Relaxed crystal structures

Ta3Os5 (I4/mmm), relaxed in PBE:
{"group": "I4/mmm", "cell": {"a": 5.709, "c": 7.699}, "sites": [["Os", "2a", 0, 0, 0], ["Ta", "2b", 0, 0, 0.5], ["Ta", "4c", 0, 0.5, 0], ["Os", "8f", 0.25, 0.25, 0.25]]}

Ta3Os5 (P4/mmm), relaxed in PBE:
{"group": "P4/mmm", "cell": {"a": 5.717, "c": 3.85}, "sites": [["Os", "1a", 0, 0, 0], ["Ta", "1c", 0.5, 0.5, 0], ["Ta", "2f", 0, 0.5, 0], ["Os", "4k", 0.2433, 0.2433, 0.5]]}

TaOsIr2 (P4/mmm), relaxed in PBE:
{"group": "P4/mmm", "cell": {"a": 3.922, "c": 3.925}, "sites": [["Ta", "1a", 0, 0, 0], ["Os", "1c", 0.5, 0.5, 0], ["Ir", "2e", 0, 0.5, 0.5]]}

ZrTaOs2Ir4 (I4/mmm), relaxed in PBE:
{"group": "I4/mmm", "cell": {"a": 5.595, "c": 7.873}, "sites": [["Zr", "2a", 0, 0, 0], ["Ta", "2b", 0, 0, 0.5], ["Os", "4c", 0, 0.5, 0], ["Ir", "8f", 0.25, 0.25, 0.25]]}

Ta5Os4Ir7 (P-42m), relaxed in PBE:
{"group": "P-42m", "cell": {"a": 5.609, "c": 7.814}, "sites": [["Ta", "1a", 0, 0, 0], ["Ta", "2e", 0.5, 0, 0], ["Ta", "2f", 0.5, 0, 0.5], ["Ir", "1b", 0.5, 0.5, 0.5], ["Ir", "1c", 0, 0, 0.5], ["Ir", "1d", 0.5, 0.5, 0], ["Os", "4n", 0.2519, 0.2519, 0.2518], ["Ir", "4n", 0.2506, 0.2506, 0.7487]]}

Ta5Os4Ir4Pt3 (P-42m), relaxed in PBE:
{"group": "P-42m", "cell": {"a": 5.664, "c": 7.734}, "sites": [["Ta", "1a", 0, 0, 0], ["Ta", "2e", 0.5, 0, 0], ["Ta", "2f", 0.5, 0, 0.5], ["Pt", "1b", 0.5, 0.5, 0.5], ["Pt", "1c", 0, 0, 0.5], ["Pt", "1d", 0.5, 0.5, 0], ["Os", "4n", 0.2518, 0.2518, 0.2496], ["Ir", "4n", 0.2518, 0.2518, 0.7481]]}

Ta2Os4IrPt (I4/mmm), relaxed in PBE:
{"group": "I4/mmm", "cell": {"a": 5.557, "c": 7.873}, "sites": [["Pt", "2a", 0, 0, 0], ["Ir", "2b", 0, 0, 0.5], ["Ta", "4c", 0, 0.5, 0], ["Os", "8f", 0.25, 0.25, 0.25]]}

Ta2Os4PtAu (I4/mmm), relaxed in PBE:
{"group": "I4/mmm", "cell": {"a": 5.642, "c": 7.771}, "sites": [["Pt", "2a", 0, 0, 0], ["Au", "2b", 0, 0, 0.5], ["Ta", "4c", 0, 0.5, 0], ["Os", "8f", 0.25, 0.25, 0.25]]}

Ta4Os4Ir5Pt3 (P-42m), relaxed in PBE:
{"group": "P-42m", "cell": {"a": 5.603, "c": 7.764}, "sites": [["Ir", "1a", 0, 0, 0], ["Ta", "2e", 0.5, 0, 0], ["Ta", "2f", 0.5, 0, 0.5], ["Pt", "1b", 0.5, 0.5, 0.5], ["Pt", "1c", 0, 0, 0.5], ["Pt", "1d", 0.5, 0.5, 0], ["Os", "4n", 0.2498, 0.2498, 0.2494], ["Ir", "4n", 0.25, 0.25, 0.75]]}
